Relaxed point defects in Ag2CdSnSeS3 (Cm)

Each is one defect in a periodic cell, named by the atoms that it adds and removes. Nearby atoms may have rearranged, and its site needn't be the most stable one. Unless it was free, the lattice is the bulk crystal's, which may come from another functional.

One S vacancy (Ag12Cd6S17Se6Sn6, charge +2), loosely relaxed in r2SCAN:
47
Lattice="8.2332 -4.0723 -6.0309 -8.2772 4.0723 -6.0386 8.2552 8.1447 0.0038" pbc="T T T"
S 6.141 6.213 -10.582
Cd 6.152 4.122 -9.146
Sn 6.097 8.155 -9.142
Cd 1.995 -0.577 -8.774
Sn 1.931 5.005 -8.439
S 4.175 0.098 -7.761
S -0.067 3.926 -7.707
S 8.253 4.042 -7.687
S 4.108 8.146 -7.742
Se -0.079 8.173 -7.69
Se 3.959 3.786 -7.629
Se -4.346 3.946 -7.57
Se 12.214 4.09 -7.576
Se -0.176 0.087 -7.547
Se 8.104 0.057 -7.538
Ag 7.552 -2.275 -6.548
Ag -3.566 6.132 -6.466
Ag 3.942 6.076 -6.283
Ag 0.055 5.961 -6.163
Ag 4.223 -1.826 -6.097
Ag 8.133 5.988 -6.069
Ag 12.37 1.958 -5.997
Ag 4.099 9.936 -5.971
Ag -0.047 10.247 -6.011
Ag 4.118 1.741 -5.888
Ag 0.002 2.184 -5.913
Ag 8.28 2.229 -5.931
S 10.287 6.383 -4.751
S 6.026 6.01 -4.69
S -2.115 2.14 -4.569
S -2.017 6.073 -4.591
S 2.026 6.1 -4.571
S 2.001 9.957 -4.569
S 6.192 -2.092 -4.528
S 2.042 2.008 -4.519
S 6.175 2.147 -4.547
S 10.328 2.096 -4.499
Cd 10.34 4.383 -3.262
Sn -2.081 4.104 -3.161
Sn 6.118 4.136 -3.151
Cd 6.074 8.097 -3.204
Sn 1.951 0.041 -3.126
Cd 6.072 0.054 -3.115
Sn 1.965 8.014 -3.096
Cd 2.049 4.055 -3.024
S 8.214 7.96 -1.766
S 4.202 4.135 -1.645

One S vacancy (Ag12Cd6S17Se6Sn6, charge -2), loosely relaxed in r2SCAN:
47
Lattice="8.2332 -4.0723 -6.0309 -8.2772 4.0723 -6.0386 8.2552 8.1447 0.0038" pbc="T T T"
S 2.09 2.074 -10.686
S 6.063 6.248 -10.55
Cd 6.206 4.041 -9.375
Sn 5.654 -0.024 -9.281
Sn 1.975 4.01 -9.248
Cd 2.803 -0.009 -9.104
Sn 6.292 8.111 -8.703
S 0.026 4.123 -7.814
S 8.255 4.054 -7.761
Se 4.033 3.885 -7.731
S 3.831 8.029 -7.696
Se 7.682 -0.099 -7.605
Se -4.242 4.102 -7.596
Se 12.288 4.231 -7.645
Se 0.843 0.016 -7.517
Se -0.328 8.206 -7.538
Ag -0.057 2.098 -6.285
Ag 8.221 2.049 -6.188
Ag 8.128 6.11 -6.238
Ag 4.153 9.941 -6.153
Ag 12.388 2.01 -6.062
Ag 0.133 5.97 -6.096
Ag 4.075 6.102 -6.147
Ag -4.056 6.395 -6.122
Ag 8.236 -2.224 -5.981
Ag -0.073 10.38 -5.876
Ag 3.894 2.381 -5.62
Ag 12.242 5.787 -5.516
S -2.035 2.111 -4.739
S -2.007 5.974 -4.717
S 10.221 1.917 -4.636
S 6.149 2.195 -4.593
S 6.125 6.051 -4.635
S 2.092 10.132 -4.6
S 6.186 -2.166 -4.51
S 2.058 6.181 -4.495
S 10.073 6.158 -4.468
S 1.818 1.981 -4.409
Cd 6.137 -0.018 -3.228
Cd 6.211 8.224 -3.231
Cd 10.095 3.982 -3.06
Sn 6.006 4.143 -3.114
Sn 2.001 8.215 -3.144
Sn 1.971 -0.028 -3.04
Cd 1.673 4.126 -2.983
S 3.985 4.184 -1.761
S 8.242 8.112 -1.645

One S vacancy (Ag12Cd6S17Se6Sn6, charge +1, atomic moments summing to 0.7 μB), relaxed in r2SCAN:
47
Lattice="8.2332 -4.0723 -6.0309 -8.2772 4.0723 -6.0386 8.2552 8.1447 0.0038" pbc="T T T"
S 6.159 6.219 -10.606
Sn 6.102 8.152 -9.154
Cd 6.129 4.144 -9.134
Cd 1.992 -0.593 -8.754
Sn 1.941 5.242 -8.272
S 4.115 8.129 -7.771
S 4.159 0.068 -7.723
S -0.07 3.927 -7.719
S 8.264 4.02 -7.724
Se -0.085 8.156 -7.687
Se 8.088 0.079 -7.568
Se 4.012 3.828 -7.639
Se -4.338 3.928 -7.578
Se 12.23 4.057 -7.596
Se -0.182 0.085 -7.543
Ag 7.556 -2.24 -6.543
Ag -3.585 6.135 -6.499
Ag 4.072 6.082 -6.195
Ag 4.208 -1.88 -6.092
Ag -0.111 5.925 -6.104
Ag 8.181 5.954 -6.115
Ag 12.364 1.924 -5.985
Ag 4.112 9.899 -5.989
Ag -0.03 10.237 -6.02
Ag 4.088 1.83 -5.918
Ag 0.015 2.233 -5.927
Ag 8.248 2.23 -5.927
S 6.115 6.019 -4.656
S 10.286 6.364 -4.733
S 10.31 2.041 -4.562
S -2.115 2.13 -4.57
S -2.122 6.071 -4.554
S 2.005 6.112 -4.621
S 2.019 9.962 -4.571
S 6.182 -2.09 -4.533
S 2.031 1.998 -4.512
S 6.149 2.138 -4.538
Cd 10.33 4.292 -3.333
Sn -2.126 4.092 -3.153
Cd 6.107 8.107 -3.186
Sn 1.962 0.032 -3.123
Cd 6.124 0.052 -3.083
Cd 2.036 4.082 -3.063
Sn 6.133 4.125 -3.144
Sn 1.981 7.996 -3.118
S 4.191 4.14 -1.673
S 8.237 7.984 -1.74

One Se vacancy (Ag12Cd6S18Se5Sn6, charge +2), relaxed in r2SCAN:
47
Lattice="8.2332 -4.0723 -6.0309 -8.2772 4.0723 -6.0386 8.2552 8.1447 0.0038" pbc="T T T"
S 1.901 2.16 -10.689
S 5.958 6.207 -10.654
Cd 2.607 0.018 -9.619
Cd 6.074 4.075 -9.204
Sn 6.075 8.145 -9.173
Sn 1.967 4.056 -9.141
S -0.044 3.928 -7.786
S 8.215 4.197 -7.772
S 4.248 0.055 -7.742
S 4.17 8.134 -7.652
Se -4.283 4.065 -7.573
Se 3.966 4.078 -7.587
Se 12.228 4.064 -7.624
Se -0.097 8.125 -7.571
Se 8.233 0.023 -7.545
Ag 3.971 -1.877 -6.166
Ag 12.2 1.873 -6.093
Ag 8.228 2.296 -6.088
Ag -0.063 5.855 -6.142
Ag 8.027 -2.171 -6.006
Ag 4.15 1.937 -6.03
Ag -4.159 6.203 -5.983
Ag 4.011 6.261 -6.005
Ag 4.008 10.028 -6.015
Ag -0.237 10.305 -6.047
Ag 0.015 2.586 -5.728
Ag 8.269 5.536 -5.713
S 5.965 -2.139 -4.623
S 2.089 1.934 -4.569
S -2.141 2.138 -4.584
S 6.198 2.125 -4.575
S -2.065 6.006 -4.586
S 6.111 5.997 -4.583
S 1.953 6.195 -4.577
S 1.892 10.089 -4.63
S 10.241 1.957 -4.548
S 10.326 6.206 -4.533
Cd 6.088 -0.015 -3.167
Sn 1.968 0.018 -3.063
Sn -1.976 4.081 -3.096
Cd 2.129 4.077 -3.123
Sn 6.158 4.054 -3.092
Cd 10.334 4.069 -3.076
Cd 6.174 8.137 -3.147
Sn 1.972 8.151 -3.132
S -0.006 0.01 -1.666
S 4.217 4.024 -1.644

One Se vacancy (Ag12Cd6S18Se5Sn6, charge +1, atomic moments summing to 0.7 μB), relaxed in r2SCAN:
47
Lattice="8.2332 -4.0723 -6.0309 -8.2772 4.0723 -6.0386 8.2552 8.1447 0.0038" pbc="T T T"
S 1.896 2.159 -10.686
S 5.965 6.246 -10.627
Cd 2.57 0.011 -9.613
Cd 6.072 4.127 -9.245
Sn 1.963 4.059 -9.139
Sn 6.304 8.143 -9.027
S -0.049 3.935 -7.786
S 8.209 4.195 -7.782
S 4.22 0.038 -7.744
S 4.193 8.143 -7.693
Se 8.208 0.019 -7.552
Se -4.284 4.079 -7.579
Se 3.97 4.068 -7.595
Se 12.22 4.062 -7.622
Se -0.098 8.129 -7.588
Ag 4.01 -1.894 -6.135
Ag 12.213 1.885 -6.065
Ag 8.212 2.299 -6.101
Ag -0.058 5.86 -6.146
Ag 4.013 6.281 -6.051
Ag 8.012 -2.183 -6.006
Ag 4.15 1.927 -6.035
Ag -4.161 6.217 -5.981
Ag 4.023 10.015 -6.049
Ag -0.251 10.314 -6.043
Ag 0.004 2.588 -5.731
Ag 8.243 5.532 -5.716
S 5.984 -2.17 -4.584
S 2.078 1.929 -4.572
S -2.152 2.138 -4.576
S 6.188 2.122 -4.567
S -2.069 6.013 -4.582
S 6.086 5.991 -4.575
S 1.959 6.197 -4.581
S 1.9 10.082 -4.642
S 10.215 1.947 -4.547
S 10.308 6.207 -4.544
Cd 6.085 -0.052 -3.198
Sn 1.966 0.007 -3.071
Sn 6.146 4.049 -3.083
Sn -2.006 4.087 -3.099
Cd 2.109 4.078 -3.13
Cd 10.376 4.065 -3.076
Cd 6.166 8.13 -3.142
Sn 1.971 8.153 -3.135
S -0.006 0.008 -1.67
S 4.193 4.037 -1.651

One Ag vacancy (Ag11Cd6S18Se6Sn6, charge -1), loosely relaxed in r2SCAN:
47
Lattice="8.2332 -4.0723 -6.0309 -8.2772 4.0723 -6.0386 8.2552 8.1447 0.0038" pbc="T T T"
S 1.85 2.173 -10.669
S 6.13 6.213 -10.598
Cd 1.985 0.081 -9.22
Sn 1.982 4.038 -9.162
Cd 6.151 4.084 -9.163
Sn 6.089 8.196 -9.168
S 4.108 -0.021 -7.746
S 8.274 4.042 -7.701
S 0.021 4.089 -7.718
S 4.123 8.15 -7.721
Se -4.254 4.1 -7.629
Se 3.998 4.073 -7.584
Se 12.266 4.091 -7.601
Se 8.099 8.138 -7.592
Se -0.158 8.165 -7.589
Se 8.068 -0.246 -7.505
Ag 8.236 2.013 -6.153
Ag 4.049 10.075 -6.053
Ag -0.065 10.425 -6.124
Ag 4.187 -1.884 -5.989
Ag 4.118 1.859 -6.043
Ag 12.344 1.9 -6.04
Ag -0.041 2.182 -6.035
Ag -0.034 5.973 -6.034
Ag 8.207 5.965 -6.035
Ag -4.255 6.245 -5.975
Ag 4.074 6.258 -6.03
S 6.286 -2.151 -4.634
S 2.037 1.943 -4.579
S 10.263 1.943 -4.562
S -2.138 2.142 -4.586
S 6.186 2.114 -4.579
S -2.121 6.013 -4.565
S 6.137 6.013 -4.553
S 10.291 6.208 -4.584
S 1.972 10.101 -4.576
S 2.011 6.188 -4.532
Cd 6.181 -0.068 -3.172
Sn 1.956 0.002 -3.097
Cd 1.946 4.048 -3.065
Sn 6.101 4.049 -3.108
Sn -2.11 4.069 -3.082
Cd 10.274 4.077 -3.135
Sn 2.003 8.164 -3.104
Cd 6.244 8.161 -3.104
S 4.138 4.052 -1.68
S 0.059 0.167 -1.639

One Cd vacancy (Ag12Cd5S18Se6Sn6, charge -2), relaxed in r2SCAN:
47
Lattice="8.2332 -4.0723 -6.0309 -8.2772 4.0723 -6.0386 8.2552 8.1447 0.0038" pbc="T T T"
S 6.097 6.208 -10.583
S 2 2.082 -10.521
Sn 1.964 4.038 -9.201
Cd 6.138 4.074 -9.151
Sn 6.033 0.004 -9.074
Sn 6.154 8.141 -9.07
Se 0.033 0.007 -7.794
S 4.019 -0.003 -7.833
S 0.011 4.09 -7.728
S 8.271 4.06 -7.711
S 4.127 8.184 -7.703
Se 8.125 -0.05 -7.577
Se -4.266 4.075 -7.581
Se 3.966 4.083 -7.596
Se 12.225 4.062 -7.6
Se -0.152 8.184 -7.576
Ag 8.189 6.116 -6.15
Ag 4.089 -1.8 -6.112
Ag 4.088 1.795 -6.12
Ag -0.068 2.046 -6.148
Ag 8.207 2.142 -6.051
Ag 12.328 1.898 -6.035
Ag -0.024 5.973 -6.037
Ag -4.224 6.262 -5.952
Ag 4.091 6.266 -6.049
Ag 8.261 -2.196 -5.937
Ag 4.044 10.028 -5.942
Ag 0.032 10.343 -5.943
S 6.09 -2.157 -4.565
S 2.013 1.926 -4.587
S 6.117 2.126 -4.575
S -2.067 2.156 -4.566
S -2.089 6.009 -4.551
S 6.166 6.023 -4.572
S 10.253 6.221 -4.582
S 10.259 1.996 -4.546
S 2.03 6.157 -4.549
S 2.028 10.14 -4.48
Sn 1.984 8.185 -3.162
Sn 1.991 0.002 -3.097
Cd 6.164 -0.031 -3.131
Cd 2.031 4.035 -3.118
Sn 6.124 4.073 -3.111
Cd 10.291 4.114 -3.111
Cd 6.152 8.175 -3.126
S 0.024 -0.003 -1.666
S 4.168 4.044 -1.675

One Sn vacancy (Ag12Cd6S18Se6Sn5, charge -4), relaxed in r2SCAN:
47
Lattice="8.2332 -4.0723 -6.0309 -8.2772 4.0723 -6.0386 8.2552 8.1447 0.0038" pbc="T T T"
S 1.985 2.101 -10.596
S 6.095 6.193 -10.575
Cd 6.157 3.895 -9.27
Sn 6.113 8.163 -9.153
Sn 1.991 4.035 -9.139
Cd 2.274 -0.01 -9.044
S 4.322 -0.001 -7.773
Se 7.827 -0.008 -7.782
S 0.029 4.067 -7.704
S 8.267 4.075 -7.694
S 4.119 8.157 -7.745
Se 8.165 8.167 -7.669
Se -4.283 4.069 -7.571
Se 4.001 4.068 -7.58
Se 12.25 4.089 -7.579
Se -0.14 8.102 -7.603
Ag 8.262 -1.92 -6.151
Ag 8.238 1.929 -6.18
Ag 4.048 -1.722 -6.082
Ag 4.039 1.719 -6.081
Ag 12.333 1.883 -6.075
Ag 8.193 6.025 -6.07
Ag -0.145 2.148 -5.96
Ag -4.048 6.33 -5.971
Ag 4.089 6.258 -6.042
Ag -0.059 10.29 -6.035
Ag -0.156 5.928 -5.924
Ag 4.208 10 -5.948
S 6.141 -2.127 -4.596
S 10.262 1.93 -4.563
S 6.16 2.124 -4.594
S 2.004 10.083 -4.564
S 2.027 1.975 -4.534
S -2.117 2.214 -4.525
S -2.142 5.922 -4.517
S 6.153 6.022 -4.533
S 2.034 6.202 -4.548
S 10.249 6.208 -4.543
Cd 6.178 8.321 -3.23
Sn 1.976 0.034 -3.087
Cd 6.16 -0.002 -3.12
Sn 6.103 4.048 -3.118
Cd 10.275 4.064 -3.14
Sn 1.994 8.148 -3.095
Cd 1.8 4.084 -2.954
S 4.117 4.064 -1.74
S 0.023 -0.004 -1.649

One Sn vacancy (Ag12Cd6S18Se6Sn5, charge -3, atomic moments summing to 0.7 μB), relaxed in r2SCAN:
47
Lattice="8.2332 -4.0723 -6.0309 -8.2772 4.0723 -6.0386 8.2552 8.1447 0.0038" pbc="T T T"
S 2.015 2.12 -10.632
S 6.111 6.187 -10.586
Cd 6.151 3.903 -9.268
Sn 6.125 8.148 -9.151
Cd 2.274 0.001 -9.086
Sn 1.987 4.042 -9.139
Se -0.066 0.02 -7.673
S 4.31 -0.002 -7.748
Se 7.849 -0.011 -7.735
S 0.025 4.066 -7.703
S 8.262 4.071 -7.705
S 4.132 8.151 -7.744
Se -4.281 4.073 -7.568
Se 3.995 4.064 -7.59
Se 12.252 4.092 -7.584
Se -0.154 8.115 -7.609
Ag 8.262 -1.955 -6.118
Ag 4.061 -1.732 -6.06
Ag 4.035 1.721 -6.061
Ag 12.346 1.894 -6.067
Ag 8.233 1.959 -6.147
Ag 8.187 6.015 -6.073
Ag -0.182 2.138 -5.965
Ag 4.078 6.249 -6.036
Ag -4.007 6.328 -5.975
Ag -0.038 10.301 -6.031
Ag -0.181 5.939 -5.93
Ag 4.232 9.996 -5.948
S 6.146 -2.134 -4.584
S 10.256 1.929 -4.58
S 1.997 1.964 -4.562
S 6.139 2.129 -4.588
S 2.005 6.206 -4.566
S 10.252 6.209 -4.555
S 2.034 10.083 -4.575
S -2.116 2.236 -4.491
S -2.141 5.898 -4.481
S 6.145 6.026 -4.546
Cd 6.174 8.311 -3.228
Sn 1.981 0.028 -3.09
Cd 6.158 -0.002 -3.112
Sn 6.084 4.062 -3.119
Cd 10.277 4.064 -3.14
Sn 1.996 8.147 -3.095
Cd 1.801 4.083 -3.011
S 0.023 -0.002 -1.661
S 4.09 4.068 -1.736

One interstitial S atom (Ag12Cd6S19Se6Sn6, charge -2), loosely relaxed in r2SCAN:
49
Lattice="8.2332 -4.0723 -6.0309 -8.2772 4.0723 -6.0386 8.2552 8.1447 0.0038" pbc="T T T"
S 1.953 2.151 -10.576
S 6.058 6.446 -10.556
Cd 6.368 4.048 -9.323
Sn 1.984 4.14 -9.189
Sn 5.963 8.3 -9.083
Cd 1.965 0.16 -8.955
Se 4.096 4.075 -7.786
Se 12.055 4.034 -7.673
S 0.025 4.214 -7.745
S 3.94 8.297 -7.741
Se -4.293 4.097 -7.615
Se 8.039 -0.103 -7.494
S 4.104 -0.03 -7.541
S 8.27 4.073 -7.54
Se 7.982 8.245 -7.512
Ag 3.953 6.275 -6.289
Ag 12.51 1.897 -6.181
Ag 4.214 -2.079 -6.073
Ag 3.857 2.032 -6.121
Ag -0.038 2.342 -6.056
Ag 8.212 -2.349 -6.042
Ag 8.2 2.124 -5.982
Ag 8.175 6.014 -5.989
Ag 4.24 10.099 -6.007
Ag -4.137 6.178 -5.915
Ag 0.24 5.675 -5.718
Ag 0.195 10.601 -5.707
S 0.018 8.135 -5.053
S 5.993 2.093 -4.76
S 10.36 1.908 -4.71
S 6.009 6.07 -4.743
S 10.314 6.254 -4.69
S 6.179 -1.992 -4.518
S 1.941 1.924 -4.502
S -2.013 1.962 -4.477
S -2.128 5.717 -4.514
S 2.365 10.382 -4.355
S 2.392 5.906 -4.347
Sn 6.042 4.077 -3.348
Cd 10.2 4.077 -3.339
Sn 1.741 8.144 -3.331
Sn 1.955 -0.069 -3.111
Cd 6.143 0.157 -3.129
Cd 6.026 7.981 -3.054
Sn -2.236 3.888 -3.011
Cd 2.045 3.917 -2.882
Se 8.043 4.044 -1.93
S 8.242 7.983 -1.687
S 4.272 3.942 -1.641

One interstitial S atom (Ag12Cd6S19Se6Sn6, charge -1, atomic moments summing to 0.8 μB), relaxed in r2SCAN:
49
Lattice="8.2332 -4.0723 -6.0309 -8.2772 4.0723 -6.0386 8.2552 8.1447 0.0038" pbc="T T T"
S 1.942 2.171 -10.58
S 6.025 6.385 -10.591
Cd 6.305 4.056 -9.188
Sn 2.001 4.122 -9.149
Sn 6.03 8.262 -9.129
Cd 2.023 0.136 -9.036
Se -0.213 8.135 -7.902
Se 4.072 4.051 -7.69
Se 12.117 4.06 -7.66
S 0.04 4.164 -7.694
S 4.037 8.262 -7.743
S 4.132 -0.038 -7.604
Se 8.082 -0.039 -7.555
Se -4.267 4.094 -7.589
Se 8.048 8.179 -7.576
S 8.304 4.069 -7.498
Ag 12.392 1.908 -6.152
Ag 4.021 6.278 -6.234
Ag 8.196 -2.226 -6.067
Ag 3.904 1.951 -6.069
Ag -0.074 2.224 -6.093
Ag 4.159 -2.025 -6.04
Ag 8.193 2.116 -5.967
Ag 8.18 6.022 -5.977
Ag -4.189 6.226 -5.965
Ag 4.208 10.08 -6.007
Ag 0.125 5.912 -5.923
Ag 0.098 10.348 -5.937
S -0.018 8.134 -4.906
S 6.026 2.083 -4.695
S 6.043 6.072 -4.68
S 10.324 1.915 -4.641
S 10.298 6.235 -4.635
S 6.176 -2.006 -4.533
S 1.929 1.892 -4.527
S -2.031 1.985 -4.496
S -2.174 5.789 -4.545
S 2.283 5.96 -4.452
S 2.259 10.328 -4.457
Sn 6.041 4.073 -3.307
Cd 10.267 4.075 -3.268
Sn 1.809 8.145 -3.243
Sn 1.991 -0.059 -3.09
Cd 6.17 0.106 -3.097
Sn -2.189 3.93 -3.056
Cd 2.054 3.933 -2.993
Cd 6.096 8.027 -3.04
S 4.229 3.991 -1.667
S 8.281 8.047 -1.639

One interstitial Se atom (Ag12Cd6S18Se7Sn6, charge -2), loosely relaxed in r2SCAN:
49
Lattice="8.2332 -4.0723 -6.0309 -8.2772 4.0723 -6.0386 8.2552 8.1447 0.0038" pbc="T T T"
S 6.149 5.98 -10.563
S 2.071 2.054 -10.321
Sn 6.263 7.966 -9.183
Cd 2.087 -0.443 -8.956
Cd 6.186 3.93 -8.991
Sn 1.989 4.07 -9.037
Sn 10.25 4.564 -8.879
Se -4.211 4.231 -7.772
S 4.293 8.082 -7.81
S 4.239 -0.106 -7.599
S 0.002 4.193 -7.64
Se -0.175 8.157 -7.634
Se 8.176 -0.214 -7.53
S 8.185 3.875 -7.512
Se 3.988 4.182 -7.487
Se 8.133 8.08 -7.465
Se 12.417 3.84 -7.412
Ag -0.626 10.541 -6.472
Ag -3.689 2.085 -6.448
Ag 4.117 1.926 -6.107
Ag -0.124 2.215 -6.086
Ag 8.492 -2.415 -5.953
Ag 4.25 -2.104 -5.991
Ag 12.313 1.624 -6.006
Ag 8.314 1.92 -5.991
Ag 8.161 5.833 -5.979
Ag 0.147 6.093 -5.886
Ag -4.198 6.217 -5.856
Ag 3.734 6.429 -5.94
Se 2.193 9.139 -5.564
S 1.675 11.301 -5.334
S 2.018 1.926 -4.689
S 6.164 2.035 -4.628
S 6.01 5.889 -4.635
S 10.327 6.134 -4.627
S 6.334 -2.252 -4.544
S 10.316 1.923 -4.477
S -2.139 2.107 -4.546
S -2.067 5.938 -4.512
S 1.985 6.258 -4.19
Cd 6.266 -0.08 -3.186
Sn 2.013 -0.022 -3.235
Cd 2.051 4.007 -3.153
Cd 5.984 8.016 -3.245
Sn 6.092 3.961 -3.143
Cd 10.351 4.085 -3.062
Sn -2.07 4.009 -3.036
S -0.047 0.186 -2.016
S 4.148 3.865 -1.679

One interstitial Ag atom (Ag13Cd6S18Se6Sn6, charge +1), relaxed in r2SCAN:
49
Lattice="8.2332 -4.0723 -6.0309 -8.2772 4.0723 -6.0386 8.2552 8.1447 0.0038" pbc="T T T"
S 2.033 2.147 -10.586
S 6.126 6.236 -10.632
Cd 1.972 0.03 -9.152
Cd 6.04 4.164 -9.176
Sn 1.945 4.1 -9.144
Sn 6.084 8.159 -9.134
S 8.309 4.228 -7.751
S 4.067 -0.02 -7.679
S -0.003 4.092 -7.71
S 4.107 8.141 -7.743
Se 8.056 -0.214 -7.572
Se 3.955 4.034 -7.579
Se -4.239 4.074 -7.614
Se 12.302 4.093 -7.555
Se -0.138 8.134 -7.571
Se 8.093 8.146 -7.582
Ag -4.265 6.273 -6.152
Ag -0.04 2.191 -6.064
Ag 8.211 2.156 -6.149
Ag 4.175 6.227 -6.132
Ag 4.093 10.033 -6.09
Ag -0.041 10.33 -6.067
Ag 4.092 -1.895 -6.002
Ag 4.106 1.869 -6.007
Ag 12.321 1.914 -6.004
Ag -0.062 5.966 -6.007
Ag 8.257 -2.395 -5.883
Ag 8.203 6.064 -5.941
S 6.148 -2.121 -4.558
S 2.01 1.919 -4.597
S 10.232 1.946 -4.598
S -2.124 2.064 -4.622
S 6.181 2.135 -4.602
S -2.233 5.957 -4.558
S 6.121 5.999 -4.557
S 10.284 6.191 -4.552
S 2.116 6.264 -4.561
S 2.038 10.167 -4.622
Sn 2.015 -0.009 -3.108
Cd 6.181 0.023 -3.147
Sn -2.261 3.936 -3.109
Cd 2.111 3.988 -3.134
Sn 6.148 4.053 -3.108
Cd 10.26 4.054 -3.136
Ag -0.051 6.059 -3.064
Cd 6.187 8.117 -3.131
Sn 2.12 8.287 -3.121
S 0.044 -0.001 -1.701
S 4.182 4.125 -1.686

One interstitial Cd atom (Ag12Cd7S18Se6Sn6, charge +2), relaxed in r2SCAN:
49
Lattice="8.2332 -4.0723 -6.0309 -8.2772 4.0723 -6.0386 8.2552 8.1447 0.0038" pbc="T T T"
S 1.972 2.118 -10.673
S 6.122 6.231 -10.745
Cd 6.229 4.134 -9.406
Cd 1.998 0.008 -9.233
Sn 1.97 4 -9.168
Sn 6.101 8.099 -9.187
S 4.221 0.018 -7.853
S 8.227 4.038 -7.762
S 4.131 8.025 -7.78
S 0.036 4.114 -7.731
Se 8.134 8.001 -7.66
Se 7.935 0.042 -7.626
Se -4.296 4.072 -7.609
Se 4.099 4.077 -7.632
Se 12.235 4.123 -7.585
Se -0.103 8.145 -7.594
Cd 5.849 1.942 -7.155
Ag -0.097 2.078 -6.308
Ag 3.988 9.954 -6.207
Ag 8.169 -2.161 -6.077
Ag 4.092 -1.805 -6.1
Ag 12.318 1.917 -6.129
Ag -4.184 6.226 -6.061
Ag 0.03 10.328 -6.071
Ag 8.241 5.886 -6.02
Ag -0.009 5.99 -6.042
Ag 4.118 6.259 -5.99
Ag 8.372 2.314 -5.9
Ag 3.814 2.557 -5.347
S -2.143 1.923 -4.798
S 6.122 -2.157 -4.594
S -2.112 5.942 -4.649
S 6.172 5.992 -4.585
S 2.024 6.208 -4.581
S 10.299 6.244 -4.609
S 2.048 10.082 -4.594
S 10.37 1.916 -4.525
S 6.152 2.107 -4.471
S 1.666 2.022 -4.441
Sn -2.143 3.842 -3.404
Cd 10.293 4.124 -3.169
Cd 6.152 -0.138 -3.07
Sn 1.947 -0.005 -3.093
Cd 6.146 8.105 -3.124
Sn 2.018 8.155 -3.129
Sn 6.137 4.148 -3.033
Cd 1.985 4.183 -3.045
S -0.011 0.005 -1.673
S 4.139 4.049 -1.679

One interstitial Cd atom (Ag12Cd7S18Se6Sn6, charge +1, atomic moments summing to 0.7 μB), relaxed in r2SCAN:
49
Lattice="8.2332 -4.0723 -6.0309 -8.2772 4.0723 -6.0386 8.2552 8.1447 0.0038" pbc="T T T"
S 1.933 2.158 -10.679
S 6.103 6.208 -10.717
Cd 6.237 4.111 -9.355
Cd 2.003 0.049 -9.271
Sn 6.101 8.09 -9.176
Cd -2.182 3.918 -9.082
Sn 1.931 4.08 -9.143
S 4.22 -0.003 -7.882
S 8.272 4.013 -7.79
S 4.133 8.007 -7.771
S -0.067 4.112 -7.714
Se 8.149 7.973 -7.669
Se 7.96 0.024 -7.642
Se 4.133 3.987 -7.626
Se -4.344 4.098 -7.588
Se 12.286 4.129 -7.604
Se -0.055 8.173 -7.576
Cd 5.829 1.928 -7.124
Ag -0.097 2.063 -6.338
Ag 4.004 9.959 -6.229
Ag 8.16 -2.164 -6.082
Ag 4.096 -1.807 -6.106
Ag 12.316 1.929 -6.137
Ag 0.028 5.99 -6.058
Ag 8.241 5.823 -6.036
Ag 4.135 6.148 -6.031
Ag -4.197 6.251 -6.013
Ag 0.007 10.343 -6.024
Ag 8.302 2.313 -5.896
Ag 3.819 2.614 -5.283
S -2.136 1.936 -4.812
S -2.091 5.948 -4.67
S 6.111 -2.17 -4.585
S 10.332 1.989 -4.597
S 6.187 5.973 -4.575
S 2.057 6.212 -4.588
S 10.295 6.27 -4.621
S 2.068 10.1 -4.617
S 1.656 2.026 -4.448
S 6.143 2.092 -4.405
Sn -2.125 3.859 -3.413
Cd 10.31 4.132 -3.2
Cd 6.164 8.107 -3.16
Sn 1.927 0.008 -3.092
Sn 2.056 8.175 -3.14
Sn 6.166 4.138 -3
Cd 2.001 4.192 -3.046
S 4.147 4.053 -1.664
S 8.225 8.132 -1.672

One interstitial Sn atom (Ag12Cd6S18Se6Sn7, charge +4), relaxed in r2SCAN:
49
Lattice="8.2332 -4.0723 -6.0309 -8.2772 4.0723 -6.0386 8.2552 8.1447 0.0038" pbc="T T T"
S 6.201 6.324 -10.664
S 2.11 2.154 -10.585
Cd 1.954 0.072 -9.158
Sn 8.16 2.055 -9.056
Sn 1.899 4.09 -9.135
Cd 5.725 4.496 -9.103
Sn 6.094 8.233 -9.139
S 8.265 4.163 -7.838
S 4.039 -0.098 -7.671
Se 8.111 -0.099 -7.702
S -0.041 3.942 -7.711
S 4.122 8.143 -7.743
Se -4.237 4.038 -7.6
Se 8.107 8.023 -7.601
Se 3.843 3.882 -7.492
Se 12.342 4.122 -7.5
Se -0.117 8.275 -7.545
Ag -0.298 5.987 -6.412
Ag 4.382 6.132 -6.372
Ag -4.513 6.288 -6.376
Ag -0.016 2.039 -6.09
Ag 4.083 10.003 -6.1
Ag 0.003 10.525 -6.116
Ag 4.151 1.691 -5.956
Ag 12.394 1.969 -5.951
Ag 4.095 -1.897 -5.906
Ag 8.26 2.289 -5.86
Ag 8.329 -2.449 -5.801
Ag 8.12 6.157 -5.796
S 2.02 1.818 -4.657
S -2.11 1.973 -4.692
S 2.044 10.223 -4.666
S 6.197 -2.075 -4.584
S 10.326 1.946 -4.558
S 6.159 2.138 -4.568
S 10.255 6.143 -4.556
S 6.002 5.982 -4.55
S -2.069 5.959 -4.391
S 1.914 6.26 -4.405
Cd 2.389 3.756 -3.188
Sn 2.024 -0.067 -3.106
Cd 6.162 0.024 -3.138
Sn -2.375 3.737 -3.134
Cd 10.269 4.044 -3.103
Sn 6.187 4.058 -3.09
Cd 6.188 8.065 -3.131
Sn 2.261 8.449 -3.109
S 0.036 0.157 -1.739
S 4.252 4.216 -1.634
